Relaxed point defects in Cd2SiP4O14 (C2/c)

Each is one defect in a periodic cell, named by the atoms that it adds and removes. Nearby atoms may have rearranged, and its site needn't be the most stable one. Unless it was free, the lattice is the bulk crystal's, which may come from another functional.

Ti in place of one Cd atom (Cd11O84P24Si6Ti, charge +2), loosely relaxed in r2SCAN:
126
Lattice="8.6604 -7.7571 -0.0066 8.6604 7.7571 -0.0066 -2.8938 0 12.2062" pbc="T T T"
O 1.418 -1.078 0.109
O 10.12 1.476 0.148
O 10.228 -3.783 0.212
O 5.091 -2.711 0.587
O 13.761 -0.029 0.561
O 4.994 2.26 0.778
P 6.094 -1.711 1.044
P 14.852 0.909 1.005
P 6.069 3.334 1.089
O 10.595 -0.71 1.362
O 5.798 -5.523 1.542
P 10.307 0.732 1.549
O 10.821 4.679 1.496
P 1.727 -1.677 1.553
Cd 12.549 -1.679 1.592
O 5.468 -0.411 1.552
Ti 3.901 0.805 1.571
O 2.292 1.968 1.586
Cd 12.535 3.302 1.589
O 5.579 4.636 1.558
P 10.428 -4.354 1.663
O 15.762 0.189 2.032
O 7.067 -2.289 2.105
O 8.861 0.881 2.13
O 7.059 2.739 2.104
O 8.949 -4.273 2.175
O 2.731 -0.69 2.206
O 9.002 6.185 2.209
O 11.296 1.53 2.379
O 11.33 -3.474 2.476
Si 7.952 -3.291 3.04
Si 7.931 1.792 3.069
Si 7.96 7.081 3.067
O 4.488 1.305 3.38
O 4.548 -3.619 3.677
O 13.249 -1.025 3.707
O 6.991 -4.229 3.925
O 6.921 0.815 3.877
O 7.029 6.098 3.937
O 8.805 -2.349 4.011
O 0.137 0.316 3.997
O 8.738 2.715 4.082
P 5.469 0.633 4.391
P 5.545 -4.414 4.504
O 10.082 -0.288 4.529
Cd 12.013 0.808 4.519
O 1.591 2.236 4.476
O 10.057 4.774 4.504
P 5.586 5.931 4.526
Cd 3.29 -1.902 4.564
O 5.186 -0.791 4.639
Cd 3.352 3.533 4.56
O 13.925 1.897 4.656
O 5.304 4.477 4.681
P 1.119 0.94 5.023
P 9.697 -1.619 5.059
P 9.675 3.457 5.082
O 2.157 -0.067 5.446
O 10.806 -2.534 5.508
O 10.786 2.545 5.521
O 5.485 1.52 5.689
O 5.703 -3.687 5.917
O 14.425 -1.117 5.933
O 0.112 1.17 6.233
O 8.681 -1.457 6.282
O 8.668 3.668 6.305
O 3.619 -2.56 6.747
O 12.355 0.053 6.734
O 3.536 2.657 6.704
P 4.634 1.696 7.059
P 4.709 -3.515 7.166
P 13.421 -0.913 7.17
O 9.193 -4.439 7.508
O 0.49 -1.899 7.506
O 9.126 0.716 7.521
P 8.891 -5.88 7.643
O 4.277 0.372 7.614
O 4.303 -4.843 7.68
Cd 11.063 -3.306 7.693
O 12.996 -2.234 7.696
Cd 2.395 -0.823 7.7
P 8.855 -0.73 7.701
Cd 11.064 1.76 7.712
P 8.856 4.419 7.705
O 5.68 2.386 7.978
O 7.424 -6.038 8.155
O 5.64 -2.826 8.203
O 14.375 -0.264 8.223
O 7.424 -0.931 8.291
O 7.425 4.274 8.324
O 9.87 -1.517 8.507
O 1.183 1.03 8.478
O 9.86 3.618 8.509
Si 6.526 -6.965 9.116
Si 6.462 3.233 9.101
Si 6.485 -1.887 9.186
O 3.036 3.606 9.743
O 3.084 -1.541 9.823
O 11.794 1.024 9.787
O 5.564 -6.05 10.022
O 7.311 2.237 10.029
O 5.526 -0.94 10.09
O 5.484 4.062 10.092
O 7.331 -2.823 10.183
O -1.157 0.018 10.156
Cd 1.912 1.781 10.471
P 4.121 -5.916 10.601
O 8.715 -4.839 10.617
Cd 1.901 -3.44 10.564
Cd 10.618 -0.827 10.578
P 4.078 -0.73 10.616
P 4.042 4.311 10.626
O 0.207 -1.988 10.653
O 8.721 0.322 10.67
O 3.817 -4.479 10.804
O 3.791 0.721 10.766
O 12.486 -2.008 10.888
P 8.248 1.648 11.123
P 8.313 -3.516 11.16
P -0.37 -0.762 11.211
O 9.39 -2.575 11.608
O 9.269 2.671 11.556
O 0.614 0.208 11.912
O 12.98 1.091 11.995
O 4.069 3.459 11.998
O 4.21 -1.375 12.085

Ti in place of one Cd atom (Cd11O84P24Si6Ti, atomic moments summing to 1.8 μB), loosely relaxed in r2SCAN:
126
Lattice="8.6604 -7.7571 -0.0066 8.6604 7.7571 -0.0066 -2.8938 0 12.2062" pbc="T T T"
O 1.46 -1.117 0.138
O 10.169 -3.706 0.175
O 10.15 1.501 0.155
O 5.112 -2.697 0.582
O 13.721 -0.04 0.577
O 5.047 2.439 0.676
P 6.133 -1.696 1.045
P 14.812 0.893 1.03
P 6.107 3.434 1.071
O 10.609 -0.684 1.364
O 10.668 4.525 1.414
O 2.064 1.934 1.469
P 10.352 -4.395 1.602
P 1.687 -1.794 1.567
Cd 12.518 -1.752 1.596
O 5.643 -0.401 1.583
Ti 3.878 0.789 1.593
P 10.321 0.756 1.56
O 14.413 2.214 1.568
Cd 12.528 3.375 1.586
O 5.677 4.76 1.57
O 8.882 -4.274 2.138
O 7.09 -2.345 2.086
O 15.728 0.176 2.055
O 8.877 0.919 2.132
O 7.082 2.81 2.104
O 8.912 6.099 2.157
O 2.676 -0.948 2.347
O 11.276 -3.523 2.427
O 11.318 1.545 2.387
Si 7.945 -3.311 3.041
Si 7.95 7.035 3.048
Si 7.93 1.843 3.056
O 4.546 1.517 3.624
O 4.546 -3.618 3.688
O 13.235 -1.024 3.695
O 6.988 -4.239 3.95
O 6.983 0.882 3.937
O 8.824 -2.384 4.006
O 0.131 0.248 4.008
O 8.795 2.758 4.042
O 7.01 6.088 3.955
P 5.54 -4.407 4.514
Cd 3.331 -1.771 4.458
O 10.139 -0.351 4.513
P 5.521 0.731 4.475
Cd 12.018 0.812 4.496
O 1.486 2.247 4.521
Cd 3.377 3.386 4.455
O 10.115 4.801 4.516
P 5.561 5.928 4.523
O 5.24 -0.708 4.699
O 13.915 1.905 4.689
O 5.27 4.486 4.704
P 9.744 -1.681 5.04
P 1.072 0.925 5.043
P 9.718 3.48 5.061
O 10.836 -2.612 5.486
O 2.141 -0.039 5.484
O 10.811 2.547 5.509
O 5.703 -3.673 5.924
O 14.391 -1.096 5.926
O 5.668 1.501 5.867
O 8.725 -1.493 6.265
O 0.061 1.118 6.267
O 8.701 3.675 6.285
O 3.601 -2.537 6.696
O 12.302 0.048 6.713
O 3.587 2.626 6.685
P 4.683 -3.481 7.146
P 4.681 1.686 7.113
P 13.379 -0.907 7.153
O 9.172 -4.466 7.496
O 0.505 -1.895 7.499
O 9.163 0.687 7.495
P 8.878 -5.907 7.669
O 4.28 -4.806 7.675
Cd 11.078 -3.387 7.683
O 12.967 -2.23 7.681
Cd 2.407 -0.798 7.7
P 8.882 -0.758 7.674
O 4.294 0.366 7.664
Cd 11.067 1.774 7.706
P 8.872 4.423 7.687
O 5.632 2.397 8.116
O 7.419 -6.065 8.208
O 5.603 -2.787 8.189
O 7.437 -0.935 8.242
O 14.311 -0.232 8.199
O 7.428 4.271 8.27
O 9.881 -1.547 8.497
O 1.194 1.042 8.508
O 9.865 3.621 8.505
Si 6.505 -7.01 9.141
Si 6.475 3.295 9.136
Si 6.482 -1.861 9.155
O 3.105 -1.534 9.803
O 11.769 1.028 9.788
O 3.076 3.614 9.78
O 5.544 -6.083 10.044
O 7.337 -2.795 10.135
O 5.545 -0.913 10.065
O -1.246 -0.135 10.124
O 7.349 2.331 10.071
O 5.522 4.189 10.082
P 4.1 -5.928 10.615
O 8.677 -4.815 10.595
Cd 1.908 -3.394 10.587
O 0.08 -2.154 10.616
Cd 10.577 -0.826 10.585
P 4.095 -0.732 10.621
O 8.694 0.342 10.632
Cd 1.887 1.77 10.616
P 4.07 4.38 10.63
O 3.807 -4.487 10.8
O 12.471 -1.931 10.823
O 3.816 0.716 10.779
P 8.273 1.672 11.133
P 8.279 -3.499 11.151
P -0.369 -0.86 11.176
O 9.367 -2.558 11.59
O 9.342 2.636 11.57
O 0.675 0.088 11.706
O 4.257 -1.442 12.044
O 12.933 1.086 12.012
O 4.195 3.616 12.025

Ti in place of one Cd atom (Cd11O84P24Si6Ti, charge +1, atomic moments summing to 0.9 μB), loosely relaxed in r2SCAN:
126
Lattice="8.6604 -7.7571 -0.0066 8.6604 7.7571 -0.0066 -2.8938 0 12.2062" pbc="T T T"
O 1.441 -1.081 0.138
O 10.205 -3.76 0.198
O 10.141 1.491 0.153
O 5.098 -2.707 0.586
O 13.742 -0.036 0.569
O 5.023 2.346 0.716
P 6.101 -1.699 1.045
P 14.832 0.901 1.018
P 6.084 3.382 1.076
O 10.6 -0.698 1.362
O 10.737 4.598 1.449
P 10.401 -4.371 1.641
P 1.704 -1.737 1.571
Cd 12.535 -1.708 1.594
O 5.509 -0.407 1.561
P 10.315 0.744 1.555
Ti 3.882 0.791 1.565
O 2.223 1.956 1.561
O 14.435 2.225 1.552
Cd 12.528 3.333 1.587
O 5.62 4.694 1.565
O 15.745 0.184 2.046
O 7.071 -2.299 2.101
O 8.871 0.903 2.13
O 7.071 2.776 2.098
O 8.923 -4.274 2.156
O 8.949 6.134 2.187
O 2.698 -0.83 2.305
O 11.308 1.536 2.385
O 11.304 -3.49 2.459
Si 7.948 -3.296 3.034
Si 7.933 1.825 3.06
Si 7.95 7.055 3.061
O 4.523 1.442 3.509
O 4.547 -3.613 3.677
O 13.241 -1.027 3.702
O 6.989 -4.232 3.927
O 6.956 0.854 3.903
O 7.016 6.088 3.948
O 8.814 -2.365 4.003
O 0.131 0.274 4.009
O 8.77 2.747 4.057
P 5.494 0.696 4.427
P 5.543 -4.407 4.503
Cd 3.309 -1.819 4.492
O 10.121 -0.329 4.519
Cd 12.018 0.809 4.51
O 1.523 2.246 4.503
Cd 3.379 3.43 4.503
O 10.094 4.793 4.509
P 5.57 5.926 4.526
O 5.212 -0.739 4.651
O 13.92 1.905 4.665
O 5.285 4.478 4.695
P 9.728 -1.659 5.046
P 1.089 0.933 5.038
P 9.701 3.475 5.068
O 10.823 -2.591 5.487
O 2.152 -0.043 5.468
O 10.799 2.548 5.511
O 5.593 1.504 5.789
O 5.704 -3.678 5.914
O 14.405 -1.109 5.931
O 8.711 -1.483 6.271
O 0.082 1.138 6.257
O 8.688 3.68 6.292
O 3.61 -2.546 6.708
O 12.325 0.046 6.726
O 3.566 2.63 6.689
P 4.694 -3.495 7.147
P 4.664 1.684 7.089
P 13.398 -0.913 7.164
O 9.182 -4.455 7.503
O 0.499 -1.895 7.511
O 9.15 0.692 7.508
O 4.29 0.362 7.643
P 8.885 -5.896 7.662
O 4.289 -4.82 7.671
Cd 11.075 -3.356 7.681
O 12.984 -2.236 7.691
Cd 2.404 -0.811 7.696
P 8.872 -0.753 7.686
Cd 11.065 1.767 7.708
P 8.864 4.423 7.696
O 5.654 2.388 8.057
O 7.423 -6.053 8.19
O 5.618 -2.803 8.189
O 14.343 -0.248 8.21
O 7.432 -0.94 8.263
O 7.425 4.274 8.291
O 9.874 -1.545 8.502
O 1.192 1.036 8.498
O 9.859 3.618 8.508
Si 6.515 -6.991 9.132
Si 6.468 3.27 9.121
Si 6.482 -1.877 9.168
O 3.09 -1.535 9.817
O 11.782 1.028 9.788
O 3.059 3.602 9.758
O 5.555 -6.067 10.035
O 5.534 -0.933 10.08
O -1.203 -0.066 10.142
O 7.332 2.298 10.059
O 5.503 4.136 10.087
O 7.326 -2.815 10.161
Cd 1.903 1.776 10.548
P 4.111 -5.921 10.609
O 8.694 -4.828 10.603
Cd 1.906 -3.42 10.573
Cd 10.592 -0.824 10.577
P 4.086 -0.727 10.617
O 8.702 0.333 10.643
P 4.053 4.346 10.625
O 0.14 -2.077 10.652
O 3.816 -4.482 10.803
O 12.468 -1.968 10.847
O 3.81 0.723 10.768
P 8.263 1.661 11.127
P 8.295 -3.51 11.152
P -0.371 -0.81 11.202
O 9.374 -2.567 11.598
O 9.315 2.648 11.564
O 0.646 0.158 11.805
O 12.957 1.089 12.005
O 4.132 3.543 12.009
O 4.222 -1.394 12.072

Ti in place of one Cd atom (Cd11O84P24Si6Ti, charge +2), loosely relaxed in HSE06:
126
Lattice="8.6604 -7.7571 -0.0066 8.6604 7.7571 -0.0066 -2.8938 0 12.2062" pbc="T T T"
O 1.427 -1.071 0.123
O 10.236 -3.799 0.214
O 10.123 1.467 0.154
O 5.106 -2.717 0.589
O 13.776 -0.044 0.562
O 5.01 2.243 0.789
P 6.104 -1.715 1.039
P 14.86 0.9 0.997
P 6.073 3.333 1.081
O 10.601 -0.698 1.383
O 5.455 -0.428 1.542
O 14.452 2.217 1.526
O 5.562 4.622 1.544
O 10.839 4.708 1.526
P 1.726 -1.658 1.566
Cd 12.548 -1.674 1.594
P 10.306 0.74 1.555
Ti 3.904 0.797 1.57
O 2.31 1.975 1.591
Cd 12.542 3.303 1.592
P 10.425 -4.358 1.665
O 15.782 0.194 2.019
O 7.082 -2.28 2.097
O 8.865 0.899 2.134
O 7.064 2.75 2.095
O 8.956 -4.27 2.189
O 2.729 -0.668 2.206
O 9.01 6.202 2.23
O 11.288 1.542 2.378
O 11.338 -3.488 2.47
Si 7.953 -3.284 3.038
Si 7.93 1.807 3.066
Si 7.955 7.092 3.073
O 4.497 1.311 3.36
O 4.546 -3.624 3.685
O 13.243 -1.014 3.702
O 6.983 -4.221 3.91
O 6.914 0.827 3.856
O 7.015 6.106 3.924
O 8.786 -2.344 4.024
O 0.118 0.319 4.019
O 8.717 2.73 4.089
P 5.47 0.641 4.376
P 5.549 -4.412 4.501
O 10.095 -0.306 4.537
Cd 12.012 0.816 4.519
O 1.603 2.221 4.49
O 10.063 4.763 4.519
P 5.577 5.943 4.515
Cd 3.29 -1.909 4.573
O 5.175 -0.778 4.612
O 13.928 1.903 4.642
Cd 3.338 3.546 4.566
O 5.288 4.494 4.654
P 1.114 0.934 5.032
P 9.686 -1.624 5.066
P 9.662 3.455 5.09
O 2.144 -0.077 5.447
O 10.778 -2.551 5.513
O 10.759 2.532 5.522
O 5.476 1.515 5.675
O 5.709 -3.693 5.911
O 14.419 -1.12 5.922
O 0.124 1.175 6.246
O 8.681 -1.446 6.289
O 8.665 3.679 6.311
O 3.646 -2.55 6.741
O 12.37 0.064 6.729
O 3.564 2.677 6.696
P 4.646 1.705 7.049
P 4.721 -3.516 7.156
P 13.427 -0.908 7.159
O 9.21 -4.452 7.534
O 0.491 -1.906 7.522
O 9.13 0.705 7.544
O 4.271 0.39 7.602
P 8.898 -5.887 7.654
O 4.295 -4.834 7.663
Cd 11.071 -3.302 7.695
O 12.997 -2.222 7.684
Cd 2.402 -0.832 7.7
P 8.851 -0.736 7.709
Cd 11.065 1.758 7.712
P 8.856 4.416 7.71
O 5.7 2.381 7.963
O 7.437 -6.047 8.169
O 5.657 -2.843 8.192
O 14.392 -0.269 8.203
O 7.425 -0.946 8.299
O 7.439 4.26 8.345
O 9.862 -1.524 8.509
O 1.186 1.019 8.481
O 9.865 3.623 8.508
Si 6.524 -6.974 9.111
Si 6.464 3.22 9.101
Si 6.484 -1.904 9.185
O 3.037 3.61 9.75
O 3.092 -1.548 9.822
O 11.791 1.01 9.782
O 5.552 -6.062 10.005
O 7.293 2.225 10.043
O 5.525 -0.958 10.085
O 5.48 4.047 10.084
O 7.315 -2.842 10.186
O -1.177 0.019 10.172
Cd 1.917 1.784 10.459
P 4.115 -5.93 10.589
O 8.728 -4.828 10.632
Cd 1.895 -3.44 10.568
Cd 10.615 -0.833 10.579
P 4.082 -0.738 10.61
P 4.047 4.307 10.625
O 0.213 -1.968 10.668
O 8.733 0.338 10.682
O 3.786 0.707 10.741
O 3.799 -4.499 10.778
O 3.827 5.742 10.885
P 8.24 1.652 11.132
P 8.305 -3.513 11.163
P -0.379 -0.752 11.218
O 9.368 -2.564 11.611
O 9.242 2.689 11.562
O 0.596 0.222 11.92
O 12.972 1.092 11.983
O 4.068 3.464 11.994
O 4.207 -1.36 12.082

Ti in place of one Cd atom (Cd11O84P24Si6Ti, charge +1, atomic moments summing to 0.9 μB), loosely relaxed in HSE06:
126
Lattice="8.6604 -7.7571 -0.0066 8.6604 7.7571 -0.0066 -2.8938 0 12.2062" pbc="T T T"
O 10.208 -3.778 0.198
O 1.448 -1.074 0.155
O 10.141 1.482 0.161
O 5.115 -2.715 0.585
O 13.76 -0.048 0.569
O 5.044 2.326 0.716
P 6.114 -1.708 1.039
P 14.842 0.895 1.01
P 6.089 3.377 1.068
O 10.602 -0.684 1.385
O 5.5 -0.429 1.549
O 14.432 2.21 1.541
O 10.754 4.62 1.476
O 5.612 4.681 1.547
P 10.395 -4.373 1.643
P 1.71 -1.722 1.584
Cd 12.534 -1.706 1.597
Ti 3.886 0.79 1.563
P 10.311 0.753 1.564
O 2.229 1.962 1.562
Cd 12.534 3.333 1.594
O 15.768 0.192 2.03
O 7.092 -2.293 2.09
O 8.87 0.92 2.136
O 7.082 2.788 2.089
O 8.926 -4.273 2.165
O 8.962 6.153 2.204
O 2.701 -0.814 2.307
O 11.299 1.547 2.386
O 11.312 -3.504 2.452
Si 7.951 -3.291 3.033
Si 7.932 1.841 3.06
Si 7.948 7.065 3.064
O 4.524 1.446 3.498
O 4.547 -3.613 3.682
O 13.236 -1.013 3.696
O 6.98 -4.222 3.912
O 6.946 0.87 3.887
O 7.001 6.1 3.933
O 8.797 -2.363 4.018
O 0.113 0.278 4.028
O 8.751 2.766 4.064
P 5.492 0.71 4.419
P 5.544 -4.403 4.499
Cd 3.309 -1.822 4.498
O 10.132 -0.35 4.53
Cd 12.014 0.818 4.51
O 1.529 2.232 4.514
Cd 3.37 3.437 4.506
O 10.101 4.785 4.523
P 5.561 5.937 4.514
O 5.204 -0.72 4.627
O 13.923 1.913 4.651
O 5.269 4.494 4.667
P 1.083 0.928 5.047
P 9.718 -1.667 5.056
P 9.69 3.476 5.075
O 10.797 -2.613 5.494
O 2.136 -0.055 5.467
O 10.771 2.536 5.514
O 5.591 1.504 5.781
O 5.711 -3.684 5.907
O 14.397 -1.112 5.917
O 8.712 -1.477 6.28
O 0.091 1.141 6.269
O 8.686 3.691 6.296
O 3.639 -2.532 6.703
O 12.339 0.057 6.72
O 3.593 2.652 6.684
P 4.706 -3.494 7.136
P 4.676 1.696 7.082
P 13.403 -0.908 7.151
O 9.196 -4.471 7.528
O 0.501 -1.9 7.524
O 9.153 0.678 7.532
O 4.283 0.384 7.634
P 8.89 -5.906 7.673
O 4.281 -4.809 7.654
Cd 11.082 -3.355 7.685
O 12.981 -2.223 7.678
Cd 2.411 -0.817 7.693
P 8.87 -0.763 7.694
Cd 11.066 1.765 7.706
P 8.865 4.421 7.699
O 5.672 2.386 8.05
O 7.433 -6.064 8.204
O 5.636 -2.821 8.178
O 14.358 -0.253 8.188
O 7.434 -0.955 8.271
O 7.439 4.263 8.311
O 9.867 -1.556 8.506
O 1.191 1.02 8.501
O 9.863 3.622 8.503
Si 6.511 -7.002 9.127
Si 6.472 3.261 9.124
Si 6.481 -1.893 9.166
O 3.098 -1.541 9.817
O 11.779 1.013 9.784
O 3.061 3.606 9.769
O 5.543 -6.08 10.019
O 5.535 -0.948 10.074
O 7.313 2.288 10.076
O 5.503 4.128 10.08
O 7.307 -2.834 10.166
O -1.23 -0.071 10.159
Cd 1.904 1.776 10.536
O 8.703 -4.821 10.617
Cd 1.898 -3.42 10.57
Cd 10.59 -0.832 10.577
P 4.092 -0.734 10.61
P 12.765 1.824 10.59
P 4.061 4.344 10.624
O 0.143 -2.059 10.664
O 8.714 0.35 10.658
O 3.806 0.71 10.745
O 3.8 -4.5 10.778
O 12.474 -1.975 10.839
P 8.256 1.667 11.14
P 8.285 -3.51 11.155
P -0.382 -0.803 11.21
O 9.347 -2.558 11.602
O 9.291 2.666 11.571
O 0.627 0.168 11.811
O 12.951 1.093 11.993
O 4.134 3.547 12.007
O 4.22 -1.38 12.068

Ti in place of one Cd atom (Cd11O84P24Si6Ti, atomic moments summing to 1.8 μB), loosely relaxed in HSE06:
126
Lattice="8.6604 -7.7571 -0.0066 8.6604 7.7571 -0.0066 -2.8938 0 12.2062" pbc="T T T"
O 10.168 -3.717 0.178
O 1.471 -1.114 0.159
O 10.153 1.493 0.163
O 5.128 -2.692 0.584
O 13.739 -0.051 0.578
O 5.078 2.43 0.669
P 6.148 -1.694 1.041
P 14.819 0.891 1.02
P 6.121 3.44 1.059
O 10.608 -0.67 1.389
O 10.672 4.531 1.441
O 2.071 1.936 1.476
P 10.344 -4.402 1.602
P 1.686 -1.793 1.581
Cd 12.513 -1.75 1.599
O 5.644 -0.409 1.57
Ti 3.881 0.784 1.582
P 10.318 0.766 1.569
O 14.412 2.204 1.559
Cd 12.537 3.377 1.591
O 5.674 4.754 1.555
O 15.751 0.19 2.037
O 8.888 -4.267 2.15
O 7.111 -2.338 2.072
O 8.877 0.936 2.135
O 7.098 2.827 2.092
O 8.918 6.114 2.175
O 11.283 -3.548 2.419
O 2.672 -0.945 2.353
O 11.306 1.561 2.389
Si 7.947 -3.303 3.039
Si 7.934 1.863 3.053
Si 7.942 7.047 3.05
O 4.549 1.524 3.618
O 4.548 -3.614 3.694
O 13.23 -1.011 3.688
O 6.98 -4.226 3.937
O 6.976 0.905 3.921
O 6.995 6.1 3.943
O 8.804 -2.383 4.025
O 0.11 0.249 4.028
O 8.779 2.781 4.049
P 5.543 -4.402 4.511
Cd 3.329 -1.773 4.461
P 14.212 -1.818 4.503
O 10.147 -0.374 4.523
P 5.524 0.75 4.472
Cd 12.013 0.82 4.491
O 1.487 2.231 4.534
Cd 3.372 3.387 4.459
O 10.125 4.794 4.531
O 5.23 -0.685 4.669
O 13.92 1.914 4.676
O 5.254 4.501 4.676
P 9.735 -1.691 5.051
P 1.061 0.917 5.055
P 9.709 3.483 5.068
O 10.808 -2.639 5.493
O 2.126 -0.049 5.482
O 10.783 2.535 5.512
O 5.708 -3.677 5.916
O 14.382 -1.1 5.912
O 5.673 1.497 5.868
O 8.726 -1.49 6.274
O 0.066 1.118 6.283
O 8.701 3.69 6.289
O 3.631 -2.52 6.689
O 12.315 0.056 6.706
O 3.618 2.644 6.68
P 4.695 -3.477 7.134
P 13.382 -0.904 7.141
P 4.697 1.696 7.111
O 9.181 -4.483 7.521
O 0.506 -1.899 7.512
O 9.165 0.67 7.517
P 8.88 -5.919 7.684
O 4.273 -4.791 7.658
Cd 11.088 -3.395 7.69
O 12.965 -2.219 7.667
Cd 2.413 -0.804 7.7
P 8.881 -0.77 7.682
O 4.286 0.386 7.655
Cd 11.067 1.771 7.708
P 8.874 4.422 7.691
O 5.652 2.394 8.114
O 7.427 -6.078 8.227
O 5.624 -2.801 8.173
O 7.438 -0.949 8.245
O 14.326 -0.235 8.173
O 7.442 4.261 8.284
O 9.871 -1.564 8.5
O 1.192 1.024 8.514
O 9.869 3.626 8.501
Si 6.498 -7.024 9.14
Si 6.483 3.289 9.14
Si 6.482 -1.875 9.151
O 3.114 -1.543 9.801
O 11.769 1.01 9.784
O 3.083 3.612 9.796
O 5.532 -6.096 10.031
O 7.317 -2.814 10.136
O 5.545 -0.923 10.052
O -1.282 -0.152 10.141
O 7.332 2.327 10.094
O 5.525 4.186 10.072
O 8.684 -4.807 10.615
Cd 1.905 -3.394 10.586
O 0.077 -2.15 10.627
Cd 10.573 -0.835 10.586
P 4.102 -0.739 10.609
O 8.704 0.36 10.645
Cd 1.884 1.765 10.612
P 12.754 1.818 10.596
P 4.081 4.379 10.627
O 3.797 -4.503 10.776
O 12.479 -1.936 10.81
O 3.808 0.702 10.758
P 8.269 1.679 11.146
P 8.264 -3.497 11.154
P -0.384 -0.864 11.181
O 9.337 -2.549 11.596
O 9.321 2.656 11.578
O 0.655 0.088 11.699
O 4.254 -1.428 12.034
O 12.927 1.092 12.001
O 4.208 3.627 12.021

Sb in place of one Cd atom (Cd11O84P24SbSi6, charge +3), loosely relaxed in r2SCAN:
126
Lattice="8.6604 -7.7571 -0.0066 8.6604 7.7571 -0.0066 -2.8938 0 12.2062" pbc="T T T"
O 1.449 -0.991 0.138
O 10.111 1.442 0.15
O 10.247 -3.793 0.207
O 5.017 -2.644 0.601
O 13.772 -0.018 0.567
O 4.954 2.272 0.732
P 6.099 -1.727 1.033
P 14.862 0.926 1.003
P 6.079 3.333 1.094
O 10.597 -0.739 1.382
O 5.808 -5.498 1.525
P 1.714 -1.67 1.55
O 2.223 1.898 1.535
O 10.825 4.701 1.466
P 10.434 -4.364 1.648
Cd 12.568 -1.666 1.595
O 5.546 -0.369 1.57
P 10.303 0.706 1.553
Sb 3.907 0.789 1.559
Cd 12.526 3.277 1.597
O 5.585 4.619 1.583
O 15.77 0.216 2.042
O 7.049 -2.313 2.099
O 8.852 0.85 2.133
O 7.015 2.658 2.094
O 8.973 -4.27 2.183
O 9.007 6.213 2.21
O 2.757 -0.707 2.256
O 11.416 -3.573 2.447
O 11.284 1.515 2.38
Si 7.954 -3.297 3.045
Si 7.931 1.759 3.076
Si 7.953 7.102 3.079
O 4.477 1.367 3.376
O 4.551 -3.629 3.672
O 13.243 -1.035 3.715
O 6.997 -4.241 3.922
O 6.906 0.804 3.897
O 7.031 6.106 3.938
O 8.796 -2.333 4.002
O 0.161 0.317 3.996
O 8.721 2.712 4.069
P 5.457 0.624 4.398
O 1.642 2.217 4.444
P 5.548 -4.428 4.5
O 10.057 -0.262 4.528
Cd 12.01 0.802 4.527
O 10.03 4.768 4.483
P 5.59 5.935 4.537
Cd 3.274 -1.966 4.634
O 5.133 -0.795 4.578
O 13.929 1.882 4.643
Cd 3.348 3.579 4.611
O 5.319 4.478 4.694
P 1.142 0.943 5.021
P 9.678 -1.594 5.057
P 9.66 3.451 5.074
O 10.792 -2.506 5.501
O 2.165 -0.071 5.462
O 10.781 2.551 5.508
O 5.424 1.511 5.678
O 5.703 -3.698 5.911
O 14.433 -1.109 5.94
O 0.121 1.212 6.207
O 8.667 -1.444 6.283
O 8.656 3.661 6.298
O 12.356 0.053 6.736
O 3.504 2.661 6.728
O 3.635 -2.58 6.785
P 4.599 1.699 7.08
P 4.729 -3.543 7.178
P 13.426 -0.907 7.176
O 9.206 -4.424 7.526
O 0.475 -1.907 7.5
O 9.113 0.734 7.517
P 8.891 -5.863 7.627
O 4.254 0.373 7.636
O 4.323 -4.875 7.68
Cd 11.057 -3.258 7.687
Cd 2.382 -0.846 7.703
P 8.844 -0.712 7.703
Cd 11.064 1.757 7.706
P 8.848 4.409 7.698
O 4.348 5.527 7.709
O 5.663 2.388 7.975
O 7.423 -6.023 8.137
O 5.673 -2.864 8.208
O 14.377 -0.255 8.234
O 7.414 -0.92 8.295
O 7.426 4.256 8.331
O 9.863 -1.494 8.509
O 1.169 1.018 8.452
O 9.862 3.617 8.501
Si 6.518 -6.934 9.103
Si 6.459 3.217 9.104
Si 6.495 -1.898 9.186
O 3.052 3.654 9.732
O 3.063 -1.549 9.827
O 11.799 1.04 9.791
O 5.569 -6.02 10.023
O 7.295 2.208 10.029
O 5.515 -0.966 10.085
O 5.498 4.056 10.113
O 7.363 -2.818 10.184
O -1.151 0.068 10.165
Cd 1.964 1.816 10.359
P 4.124 -5.9 10.605
O 8.744 -4.846 10.633
Cd 1.886 -3.461 10.56
Cd 10.638 -0.816 10.579
P 4.071 -0.746 10.608
P 4.059 4.33 10.632
O 0.189 -1.978 10.656
O 8.737 0.317 10.679
O 3.812 -4.465 10.82
O 3.783 0.703 10.782
O 3.855 5.761 10.939
P 8.239 1.635 11.127
P 8.343 -3.513 11.155
P -0.383 -0.747 11.188
O 9.419 -2.581 11.62
O 9.237 2.682 11.565
O 0.671 0.216 11.873
O 12.993 1.1 11.995
O 4.05 3.437 11.995
O 4.206 -1.4 12.08
